Relaxed structures from a DFT study of Se on N's site at the inversion domain boundary of the type IDB* on (10-10) in InN (P63mc)

They can include metastable forms and reference structures, such as a clean host or a free molecule. Learned potentials proposed many of the starting structures, and made any amorphous part.

A guest at one site (In144N143Se, charge +1), relaxed in r2SCAN:
288
Lattice="10.6427 0 0 0 11.4441 0 0 0 36.9844" pbc="T T T"
In 7.095 0.008 0.943
N 3.586 3.565 0.872
N 10.603 3.565 0.872
In 0.005 5.742 0.941
In 3.542 5.742 0.941
N 3.578 9.277 0.931
N 10.611 9.277 0.931
In 3.59 11.43 0.917
In 10.6 11.429 0.917
N 7.095 3.553 0.954
In 7.095 5.722 0.95
N 7.095 9.28 0.953
In 1.773 2.728 1.592
N 1.773 0.616 1.936
N 1.773 6.51 1.93
In 1.774 8.684 1.925
N 5.324 0.705 1.984
N 8.865 0.705 1.984
In 5.318 2.872 1.973
In 8.872 2.872 1.973
N 5.316 6.401 1.987
N 8.873 6.401 1.987
In 5.33 8.573 1.972
In 8.86 8.573 1.972
In 1.773 0.04 4.034
Se 1.774 3.601 4.012
N 5.354 3.572 4.031
N 8.836 3.572 4.031
In 5.313 5.749 4.043
In 8.876 5.749 4.044
In 1.773 6.19 4.036
N 1.774 9.283 4.031
N 5.348 9.28 4.017
N 8.841 9.28 4.017
In 5.356 11.433 4.018
In 8.834 11.433 4.018
N 3.579 0.614 5.094
N 10.611 0.614 5.094
N 7.095 0.712 5.076
In 7.095 2.879 5.073
N 7.095 6.411 5.068
N 3.589 6.519 5.093
N 10.601 6.518 5.093
In 7.095 8.575 5.07
In 3.586 8.69 5.088
In 10.603 8.69 5.088
In 3.833 2.728 5.252
In 10.357 2.728 5.252
In 7.095 0.022 7.141
N 7.095 3.575 7.126
In 7.095 5.743 7.134
In 3.554 5.756 7.128
In 10.635 5.756 7.128
N 7.095 9.299 7.11
N 3.585 3.584 7.184
N 10.605 3.584 7.183
N 3.551 9.292 7.151
N 10.639 9.292 7.151
In 3.552 11.441 7.192
In 10.637 11.441 7.192
N 1.774 0.711 8.129
N 5.33 0.709 8.139
N 8.86 0.709 8.139
In 1.774 2.913 8.138
N 1.774 6.392 8.12
N 5.325 6.41 8.129
N 8.864 6.41 8.129
In 1.773 8.599 8.134
In 5.334 8.614 8.138
In 8.855 8.614 8.138
In 5.355 2.92 8.206
In 8.834 2.92 8.205
In 1.774 0.68 10.303
In 5.325 0.658 10.313
In 8.865 0.658 10.313
N 1.774 2.885 10.289
N 5.33 2.865 10.336
N 8.86 2.865 10.336
In 1.774 6.38 10.295
In 5.322 6.39 10.3
In 8.868 6.39 10.3
N 1.774 8.585 10.283
N 5.323 8.597 10.288
N 8.867 8.597 10.288
In 0.003 3.552 11.299
In 3.544 3.552 11.299
In 7.095 3.556 11.329
N 3.548 5.713 11.288
N 7.095 5.717 11.294
N 10.642 5.713 11.288
In 0.003 9.267 11.281
In 3.544 9.267 11.281
In 7.095 9.264 11.292
N 0.004 11.432 11.288
N 3.543 11.432 11.288
N 7.095 11.427 11.301
In 0.001 0.69 13.347
In 3.546 0.69 13.347
N 0.002 2.856 13.34
N 3.545 2.856 13.34
In 0 6.416 13.345
In 3.547 6.416 13.345
N 0 8.582 13.328
N 3.547 8.582 13.328
N 7.095 8.58 13.337
In 7.095 0.69 13.356
N 7.095 2.855 13.362
In 7.095 6.416 13.352
In 1.774 3.548 14.365
In 5.316 3.547 14.369
In 8.874 3.547 14.37
N 1.774 5.718 14.351
N 5.319 5.717 14.353
N 8.871 5.717 14.353
In 1.774 9.269 14.356
In 5.319 9.269 14.358
In 8.871 9.269 14.358
N 1.774 11.438 14.353
N 5.318 11.438 14.355
N 8.871 11.438 14.355
In 1.773 0.686 16.406
In 5.32 0.686 16.408
In 8.87 0.686 16.408
N 1.774 2.855 16.404
N 5.319 2.855 16.408
N 8.871 2.855 16.408
In 1.773 6.409 16.404
In 5.32 6.409 16.406
In 8.869 6.409 16.406
N 1.774 8.578 16.397
N 5.32 8.578 16.399
N 8.869 8.578 16.399
In 0.001 3.548 17.428
In 3.546 3.548 17.428
In 7.095 3.547 17.426
N 0.001 5.717 17.419
N 3.546 5.717 17.419
N 7.095 5.716 17.418
In 0 9.269 17.423
In 3.547 9.269 17.423
In 7.095 9.269 17.422
N 0.001 11.438 17.42
N 3.546 11.438 17.42
N 7.095 11.438 17.419
In 0 0.687 19.469
In 3.547 0.687 19.469
In 7.095 0.687 19.468
N 0 2.856 19.469
N 3.547 2.855 19.469
N 7.095 2.856 19.468
In 0 6.409 19.468
In 3.547 6.409 19.468
In 7.095 6.409 19.468
N 0 8.578 19.466
N 3.547 8.578 19.466
N 7.095 8.578 19.465
In 1.773 3.55 20.488
In 5.321 3.549 20.487
In 8.869 3.549 20.487
N 1.773 5.718 20.485
N 5.321 5.718 20.484
N 8.869 5.718 20.484
In 1.773 9.271 20.486
In 5.321 9.271 20.485
In 8.869 9.271 20.485
N 1.773 11.44 20.485
N 5.321 11.44 20.485
N 8.869 11.44 20.485
In 1.773 0.689 22.533
In 5.321 0.689 22.533
In 8.869 0.689 22.533
N 1.773 2.858 22.533
N 5.321 2.858 22.532
N 8.869 2.858 22.532
In 1.773 6.411 22.532
In 5.321 6.411 22.532
In 8.869 6.411 22.532
N 1.773 8.581 22.532
N 5.321 8.581 22.532
N 8.869 8.581 22.532
In 0 3.557 23.542
In 3.547 3.557 23.542
In 7.095 3.557 23.541
N 0 5.723 23.55
N 3.547 5.723 23.55
N 7.095 5.723 23.549
In 0 9.279 23.542
In 3.547 9.279 23.542
In 7.095 9.279 23.542
N 0 0.001 23.55
N 3.547 0.001 23.55
N 7.095 0.001 23.55
In 0 0.692 25.601
In 3.547 0.692 25.601
In 7.095 0.692 25.602
N 0.001 2.855 25.59
N 3.546 2.855 25.59
N 7.095 2.855 25.591
In 0 6.415 25.601
In 3.547 6.415 25.601
In 7.095 6.416 25.6
N 0 8.578 25.592
N 3.547 8.578 25.592
N 7.095 8.578 25.592
N 1.773 0.017 26.592
N 5.321 0.017 26.59
N 8.869 0.017 26.59
In 1.773 3.535 26.583
In 5.32 3.536 26.579
In 8.87 3.536 26.579
N 1.773 5.74 26.591
N 5.321 5.741 26.589
N 8.869 5.741 26.589
In 1.773 9.256 26.585
In 5.32 9.255 26.583
In 8.869 9.255 26.583
In 1.773 0.039 28.746
In 5.319 0.039 28.744
In 8.87 0.039 28.744
N 1.773 3.557 28.745
N 5.318 3.557 28.74
N 8.871 3.557 28.74
In 1.773 5.763 28.746
In 5.32 5.763 28.743
In 8.87 5.763 28.743
N 1.773 9.278 28.749
N 5.319 9.278 28.747
N 8.87 9.278 28.747
N 0 0.716 29.749
N 3.547 0.716 29.749
N 7.095 0.715 29.743
In -0.001 2.879 29.722
In 3.547 2.879 29.722
In 7.095 2.878 29.71
N -0.001 6.438 29.749
N 3.547 6.438 29.749
N 7.095 6.439 29.743
In 0 8.601 29.729
In 3.547 8.601 29.729
In 7.095 8.601 29.724
In 0 0.009 31.789
In 3.547 0.009 31.789
In 7.095 0.007 31.781
N 3.549 3.566 31.784
N 7.095 3.57 31.764
N 10.64 3.566 31.784
In 3.548 5.733 31.79
In 7.095 5.735 31.783
In 10.641 5.733 31.79
N 0 9.287 31.792
N 3.547 9.287 31.792
N 7.095 9.287 31.785
N 1.773 0.704 32.812
N 5.323 0.705 32.806
N 8.866 0.705 32.806
In 1.773 2.873 32.784
In 5.332 2.875 32.776
In 8.858 2.875 32.776
N 1.773 6.427 32.811
N 5.323 6.429 32.809
N 8.866 6.429 32.81
In 1.773 8.598 32.802
In 5.323 8.597 32.797
In 8.866 8.597 32.797
In 5.328 0.005 34.842
In 8.862 0.005 34.842
N 1.773 3.56 34.844
N 5.352 3.572 34.825
N 8.838 3.572 34.825
In 1.773 5.731 34.848
In 5.329 5.739 34.849
In 8.86 5.739 34.849
In 1.773 0.009 34.851
N 1.773 9.284 34.863
N 5.326 9.282 34.856
N 8.864 9.282 34.856
In 3.583 2.875 35.797
In 10.606 2.874 35.797
N 3.553 0.705 35.873
N 7.095 0.698 35.887
N 10.637 0.705 35.873
In 7.095 2.869 35.877
N 3.549 6.416 35.88
N 7.095 6.424 35.897
N 10.64 6.416 35.88
In 3.552 8.584 35.861
In 7.095 8.594 35.88
In 10.637 8.584 35.861

A guest at one site (In144N143Se, charge +1), relaxed in r2SCAN:
288
Lattice="10.6427 0 0 0 11.4441 0 0 0 36.9844" pbc="T T T"
In 3.831 11.311 0.771
In 10.356 11.311 0.77
In 7.094 0.012 0.948
N 3.588 3.644 0.931
N 10.6 3.645 0.931
In 7.094 5.707 0.949
In 3.585 5.819 0.932
In 10.603 5.819 0.932
N 3.577 9.193 0.934
N 10.61 9.193 0.934
N 7.094 3.539 0.954
N 7.094 9.286 0.952
Se 1.772 0.728 2.02
N 5.354 0.701 1.997
N 8.833 0.701 1.997
In 5.313 2.878 1.984
In 8.874 2.878 1.984
In 1.772 3.317 1.991
N 1.773 6.412 1.996
N 5.347 6.408 2.008
N 8.841 6.408 2.008
In 1.772 8.613 1.995
In 5.354 8.561 2.009
In 8.834 8.561 2.009
N 5.316 3.535 4.039
N 8.873 3.535 4.039
N 5.324 9.282 4.041
N 8.865 9.282 4.041
In 5.317 0.006 4.056
In 8.872 0.006 4.056
N 1.773 3.642 4.096
In 5.329 5.707 4.055
In 8.86 5.707 4.055
In 1.773 5.816 4.103
N 1.773 9.196 4.091
In 1.773 11.308 4.444
N 7.095 0.686 5.072
In 0.004 2.872 5.08
In 3.542 2.872 5.08
In 7.095 2.852 5.07
N 3.578 6.409 5.096
N 7.095 6.413 5.073
N 10.612 6.409 5.096
In 3.589 8.558 5.101
In 7.095 8.582 5.075
In 10.6 8.559 5.101
N 3.588 0.699 5.158
N 10.601 0.698 5.158
In 7.095 0.008 7.141
N 3.55 3.561 7.126
N 7.095 3.568 7.109
N 10.64 3.561 7.126
In 7.095 5.733 7.139
N 3.553 9.295 7.129
N 7.095 9.287 7.114
N 10.637 9.295 7.129
In 3.583 0.014 7.227
In 10.607 0.014 7.227
In 3.553 5.724 7.16
In 10.638 5.724 7.16
N 1.774 0.685 8.145
In 1.774 2.895 8.135
In 5.33 2.902 8.137
In 8.861 2.902 8.137
N 1.774 6.412 8.125
N 5.327 6.407 8.133
N 8.864 6.407 8.133
In 1.774 8.617 8.128
In 5.329 8.611 8.136
In 8.862 8.611 8.136
N 5.354 0.697 8.162
N 8.837 0.697 8.162
In 1.775 0.682 10.315
In 5.333 0.686 10.323
In 8.86 0.687 10.323
N 1.775 2.885 10.286
N 5.324 2.891 10.289
N 8.868 2.891 10.289
In 1.775 6.4 10.296
In 5.324 6.395 10.301
In 8.868 6.395 10.301
N 1.775 8.606 10.28
N 5.324 8.602 10.285
N 8.868 8.602 10.285
In 0.002 3.56 11.283
In 3.548 3.56 11.283
In 7.096 3.562 11.289
N 0.002 5.723 11.286
N 3.547 5.723 11.286
N 7.096 5.723 11.293
In 0 9.279 11.278
In 3.549 9.279 11.278
In 7.096 9.277 11.285
N 3.552 11.443 11.292
N 7.096 11.439 11.31
N 10.641 11.443 11.292
In 0.001 0.699 13.347
In 3.549 0.699 13.347
N 0.001 2.866 13.329
N 3.549 2.866 13.329
N 7.097 2.866 13.334
In 0.002 6.423 13.342
In 3.548 6.423 13.342
In 7.097 6.423 13.347
N 0.001 8.589 13.326
N 3.549 8.589 13.326
N 7.097 8.588 13.332
In 7.097 0.7 13.359
N 1.775 5.724 14.347
N 5.321 5.724 14.349
N 8.872 5.724 14.349
N 1.775 0.001 14.35
N 5.32 0 14.355
N 8.873 0 14.355
In 1.775 3.554 14.353
In 5.321 3.554 14.355
In 8.872 3.554 14.355
In 1.775 9.275 14.351
In 5.322 9.275 14.353
In 8.871 9.275 14.353
In 1.775 0.692 16.401
In 5.322 0.692 16.405
In 8.872 0.692 16.405
N 1.775 2.86 16.395
N 5.322 2.861 16.397
N 8.871 2.861 16.397
In 1.775 6.414 16.399
In 5.322 6.414 16.401
In 8.871 6.414 16.401
N 1.775 8.582 16.393
N 5.322 8.582 16.395
N 8.871 8.582 16.395
In 0.002 3.551 17.418
In 3.549 3.551 17.418
In 7.097 3.551 17.418
N 0.002 5.72 17.414
N 3.549 5.72 17.414
N 7.097 5.72 17.414
In 0.002 9.273 17.417
In 3.549 9.273 17.417
In 7.097 9.273 17.417
N 0.003 11.442 17.416
N 3.548 11.442 17.416
N 7.097 11.442 17.416
In 0.002 0.69 19.463
In 3.549 0.69 19.463
In 7.097 0.69 19.463
N 0.001 2.859 19.462
N 3.549 2.859 19.462
N 7.097 2.859 19.462
In 0.002 6.412 19.462
In 3.549 6.412 19.462
In 7.097 6.412 19.462
N 0.002 8.58 19.461
N 3.549 8.58 19.461
N 7.097 8.58 19.461
In 1.775 3.552 20.48
In 5.323 3.552 20.48
In 8.87 3.552 20.48
N 1.775 5.72 20.48
N 5.323 5.72 20.48
N 8.87 5.72 20.48
In 1.775 9.273 20.479
In 5.323 9.273 20.479
In 8.87 9.273 20.479
N 1.775 11.442 20.48
N 5.323 11.442 20.48
N 8.871 11.442 20.48
In 1.775 0.691 22.524
In 5.322 0.691 22.525
In 8.87 0.691 22.525
N 1.775 2.861 22.527
N 5.322 2.86 22.528
N 8.87 2.86 22.528
In 1.775 6.413 22.526
In 5.322 6.413 22.526
In 8.87 6.413 22.526
N 1.775 8.582 22.526
N 5.322 8.582 22.527
N 8.87 8.582 22.527
N 0.002 0.002 23.543
N 3.548 0.002 23.543
N 7.096 0.002 23.544
In 0.001 3.559 23.536
In 3.548 3.559 23.536
In 7.096 3.559 23.537
N 0.001 5.724 23.546
N 3.548 5.724 23.546
N 7.096 5.724 23.546
In 0.001 9.28 23.535
In 3.548 9.28 23.535
In 7.096 9.281 23.535
In 0.002 0.695 25.591
In 3.547 0.695 25.591
In 7.096 0.695 25.593
N 0.001 2.858 25.588
N 3.547 2.858 25.588
N 7.096 2.858 25.589
In 0.001 6.416 25.595
In 3.547 6.416 25.595
In 7.096 6.416 25.595
N 0.002 8.578 25.586
N 3.547 8.578 25.586
N 7.096 8.579 25.587
N 1.774 0.018 26.582
N 5.32 0.018 26.578
N 8.871 0.018 26.578
In 1.774 3.537 26.58
In 5.321 3.536 26.579
In 8.87 3.536 26.579
N 1.774 5.742 26.589
N 5.321 5.742 26.586
N 8.87 5.742 26.587
In 1.774 9.257 26.578
In 5.321 9.257 26.575
In 8.87 9.257 26.575
In 1.773 0.044 28.734
In 5.316 0.045 28.729
In 8.874 0.045 28.729
N 1.773 3.56 28.745
N 5.318 3.56 28.744
N 8.871 3.56 28.744
In 1.773 5.765 28.742
In 5.319 5.765 28.739
In 8.871 5.765 28.739
N 1.773 9.282 28.744
N 5.319 9.282 28.741
N 8.87 9.282 28.741
N 0.001 0.719 29.739
N 3.545 0.719 29.739
N 7.095 0.723 29.715
In 0.001 2.883 29.726
In 3.546 2.883 29.726
In 7.095 2.885 29.718
N 0 6.44 29.748
N 3.547 6.44 29.748
N 7.095 6.44 29.74
In -0.001 8.603 29.722
In 3.547 8.603 29.722
In 7.095 8.602 29.713
In 7.094 0.007 31.742
In 0.003 0.008 31.774
In 3.542 0.008 31.774
N 0.002 3.566 31.791
N 3.543 3.566 31.791
N 7.094 3.569 31.782
In 0 5.732 31.786
In 3.546 5.732 31.786
In 7.094 5.733 31.777
N 3.548 9.286 31.788
N 7.094 9.286 31.778
N 10.64 9.286 31.788
N 1.773 0.701 32.807
N 5.33 0.711 32.765
N 8.858 0.711 32.765
In 1.773 2.871 32.802
In 5.322 2.881 32.792
In 8.866 2.881 32.792
N 1.773 6.424 32.813
N 5.323 6.423 32.808
N 8.865 6.423 32.808
In 1.773 8.595 32.792
In 5.325 8.591 32.79
In 8.863 8.591 32.79
In 1.772 0.009 34.844
In 5.353 0.009 34.782
In 8.834 0.009 34.782
In 1.772 5.71 34.845
In 5.332 5.72 34.844
In 8.855 5.72 34.844
N 1.772 3.54 34.869
N 5.324 3.552 34.856
N 8.863 3.553 34.856
N 1.772 9.288 34.856
N 5.328 9.284 34.851
N 8.859 9.284 34.851
N 3.583 0.702 35.82
N 10.604 0.702 35.82
In 3.549 8.565 35.832
In 10.638 8.565 35.832
N 7.094 0.69 35.879
In 3.553 2.88 35.887
In 7.094 2.865 35.88
In 10.634 2.88 35.886
N 3.549 6.412 35.856
N 7.094 6.416 35.895
N 10.638 6.412 35.856
In 7.094 8.587 35.882

A guest at one site (In144N143Se, charge +1), relaxed in r2SCAN:
288
Lattice="10.6427 0 0 0 11.4441 0 0 0 36.9844" pbc="T T T"
Se 0 3.591 0.936
N 3.575 9.27 0.947
N 7.068 9.27 0.947
In 3.582 11.423 0.944
In 7.061 11.423 0.944
In 0 0.031 0.959
N 3.582 3.563 0.958
N 7.061 3.563 0.958
In 3.541 5.74 0.97
In 7.102 5.74 0.97
In 0 6.18 0.963
N 0 9.274 0.959
N 1.805 0.61 2.021
N 8.838 0.61 2.021
N 5.321 0.703 2.003
In 5.322 2.874 2.007
N 5.321 6.401 2
N 1.816 6.507 2.023
N 8.827 6.507 2.023
In 5.321 8.568 2.005
In 1.813 8.681 2.022
In 8.83 8.681 2.022
In 2.06 2.727 2.184
In 8.584 2.727 2.184
N 5.322 9.28 4.044
In 5.322 0.007 4.059
N 1.812 3.565 4.118
N 5.322 3.554 4.06
N 8.831 3.565 4.118
In 1.782 5.744 4.053
In 5.322 5.729 4.06
In 8.862 5.744 4.053
N 1.777 9.276 4.083
N 8.866 9.276 4.083
In 1.778 11.429 4.109
In 8.866 11.429 4.109
N 0 0.707 5.083
N 3.557 0.703 5.089
N 7.087 0.703 5.089
In 0 2.87 5.088
N 0 6.403 5.068
N 3.552 6.416 5.081
N 7.091 6.416 5.081
In 0 8.57 5.087
In 3.56 8.581 5.089
In 7.083 8.581 5.089
In 3.582 2.868 5.153
In 7.062 2.868 5.152
N 0 3.574 7.125
In 0 5.737 7.142
N 0 9.297 7.119
N 3.551 9.296 7.125
N 7.093 9.296 7.125
In 0 0.018 7.154
In 3.553 0.014 7.158
In 7.09 0.014 7.158
N 3.557 3.585 7.168
N 7.087 3.585 7.168
In 3.549 5.748 7.152
In 7.094 5.748 7.152
N 1.776 0.696 8.128
N 5.322 0.698 8.14
N 8.868 0.696 8.128
In 1.769 2.903 8.142
In 8.874 2.903 8.142
N 1.771 6.419 8.123
N 5.322 6.423 8.131
N 8.873 6.419 8.123
In 1.773 8.625 8.13
In 5.322 8.626 8.139
In 8.87 8.625 8.13
In 5.322 2.906 8.176
In 1.774 0.673 10.298
In 5.321 0.666 10.309
In 8.869 0.673 10.298
N 1.772 2.878 10.291
N 5.321 2.871 10.317
N 8.87 2.878 10.291
In 1.773 6.397 10.292
In 5.321 6.397 10.299
In 8.87 6.397 10.292
N 1.774 8.602 10.281
N 5.321 8.604 10.289
N 8.869 8.602 10.281
In 0 3.555 11.285
In 3.543 3.556 11.289
In 7.1 3.556 11.289
N 0 5.719 11.283
N 3.546 5.719 11.284
N 7.097 5.719 11.284
In 0 9.276 11.277
In 3.545 9.274 11.281
In 7.098 9.274 11.281
N 0 11.439 11.285
N 3.544 11.437 11.29
N 7.099 11.437 11.29
In 0 0.698 13.34
In 3.546 0.698 13.343
In 7.096 0.698 13.343
N 0 2.863 13.33
N 3.545 2.863 13.334
N 7.097 2.863 13.334
In 0 6.421 13.338
In 3.547 6.42 13.339
In 7.096 6.42 13.339
N 0 8.586 13.325
N 3.547 8.585 13.328
N 7.096 8.585 13.328
N 1.772 0 14.348
N 5.321 0 14.347
N 8.87 0 14.348
N 1.773 5.723 14.346
N 5.321 5.722 14.345
N 8.87 5.723 14.346
In 1.773 9.274 14.349
In 5.321 9.274 14.349
In 8.87 9.274 14.349
In 1.772 3.553 14.354
In 5.321 3.552 14.352
In 8.87 3.553 14.354
In 1.773 0.692 16.398
In 5.321 0.692 16.397
In 8.869 0.692 16.398
N 1.773 2.86 16.396
N 5.321 2.861 16.395
N 8.869 2.86 16.396
In 1.773 6.414 16.396
In 5.321 6.414 16.395
In 8.869 6.414 16.396
N 1.773 8.583 16.393
N 5.321 8.583 16.393
N 8.869 8.583 16.393
N 0 -0.001 17.413
N 3.547 -0.001 17.412
N 7.095 -0.001 17.412
In 0 3.553 17.415
In 3.547 3.552 17.415
In 7.095 3.552 17.415
N 0 5.722 17.412
N 3.547 5.722 17.411
N 7.095 5.722 17.411
In 0 9.274 17.414
In 3.547 9.274 17.414
In 7.095 9.274 17.414
In 0 0.691 19.459
In 3.547 0.691 19.459
In 7.095 0.691 19.459
N 0 2.86 19.459
N 3.547 2.861 19.459
N 7.095 2.861 19.459
In 0 6.414 19.458
In 3.547 6.414 19.458
In 7.095 6.414 19.458
N 0 8.583 19.459
N 3.547 8.583 19.459
N 7.095 8.583 19.459
N 1.773 0 20.478
N 5.321 0.001 20.478
N 8.869 0 20.478
In 1.773 3.554 20.475
In 5.321 3.554 20.475
In 8.869 3.554 20.475
N 1.773 5.723 20.477
N 5.321 5.723 20.477
N 8.869 5.723 20.477
In 1.773 9.276 20.476
In 5.321 9.276 20.476
In 8.869 9.276 20.476
In 1.773 0.693 22.523
In 5.321 0.693 22.523
In 8.869 0.693 22.523
N 1.772 2.862 22.523
N 5.321 2.863 22.523
N 8.87 2.862 22.523
In 1.773 6.416 22.522
In 5.321 6.416 22.522
In 8.869 6.416 22.522
N 1.773 8.585 22.524
N 5.321 8.585 22.525
N 8.869 8.585 22.525
N 0 0.005 23.545
N 3.547 0.005 23.543
N 7.095 0.005 23.543
In 0 3.561 23.531
In 3.546 3.561 23.528
In 7.096 3.561 23.528
N 0 5.727 23.544
N 3.546 5.727 23.542
N 7.095 5.727 23.542
In 0 9.283 23.534
In 3.546 9.284 23.532
In 7.095 9.284 23.532
In -0.001 0.695 25.594
In 3.546 0.695 25.592
In 7.096 0.695 25.592
N -0.001 2.859 25.583
N 3.545 2.858 25.579
N 7.097 2.858 25.579
In -0.001 6.419 25.593
In 3.545 6.42 25.59
In 7.096 6.42 25.59
N -0.001 8.581 25.586
N 3.545 8.582 25.584
N 7.096 8.582 25.584
N 1.773 0.02 26.587
N 5.321 0.019 26.582
N 8.868 0.02 26.587
In 1.774 3.539 26.57
In 5.321 3.542 26.556
In 8.868 3.539 26.57
N 1.774 5.744 26.586
N 5.321 5.747 26.579
N 8.868 5.744 26.586
In 1.773 9.259 26.576
In 5.321 9.257 26.571
In 8.869 9.259 26.576
In 1.773 0.037 28.74
In 5.321 0.035 28.733
In 8.868 0.037 28.74
N 1.775 3.555 28.735
N 5.321 3.557 28.716
N 8.866 3.555 28.735
In 1.774 5.762 28.739
In 5.321 5.762 28.731
In 8.867 5.762 28.739
N 1.773 9.276 28.743
N 5.321 9.275 28.736
N 8.868 9.276 28.743
N -0.001 0.711 29.747
N 3.549 0.712 29.742
N 7.092 0.712 29.742
In -0.001 2.875 29.704
In 3.557 2.875 29.696
In 7.084 2.875 29.696
N -0.001 6.435 29.745
N 3.55 6.435 29.743
N 7.092 6.435 29.743
In -0.001 8.599 29.722
In 3.549 8.598 29.718
In 7.092 8.598 29.718
In -0.001 0.002 31.785
N -0.001 3.556 31.772
N 3.578 3.568 31.752
N 7.064 3.568 31.752
In -0.001 5.725 31.782
In 3.555 5.733 31.783
In 7.086 5.733 31.783
N 0 9.28 31.791
N 3.552 9.278 31.784
N 7.09 9.278 31.784
In 3.554 11.442 31.777
In 7.088 11.442 31.777
In 1.81 2.872 32.721
In 8.832 2.872 32.721
N 1.779 0.702 32.801
N 5.321 0.695 32.815
N 8.863 0.702 32.801
In 5.321 2.866 32.802
N 1.775 6.412 32.808
N 5.321 6.42 32.825
N 8.866 6.412 32.808
In 1.779 8.581 32.787
In 5.321 8.591 32.806
In 8.863 8.581 32.787
N 1.813 3.559 34.783
N 8.829 3.559 34.783
N 1.805 9.271 34.843
N 8.838 9.27 34.843
In 1.816 11.423 34.83
In 8.826 11.423 34.83
In 5.321 0.002 34.856
N 5.321 3.547 34.866
In 1.769 5.736 34.854
In 5.321 5.715 34.863
In 8.873 5.736 34.854
N 5.321 9.274 34.866
In 0 2.722 35.501
N 0 0.61 35.848
N 0 6.503 35.843
In 0 8.678 35.838
N 3.55 0.698 35.896
N 7.092 0.698 35.896
In 3.544 2.866 35.885
In 7.098 2.866 35.885
N 3.543 6.395 35.9
N 7.099 6.395 35.9
In 3.556 8.567 35.885
In 7.086 8.567 35.885
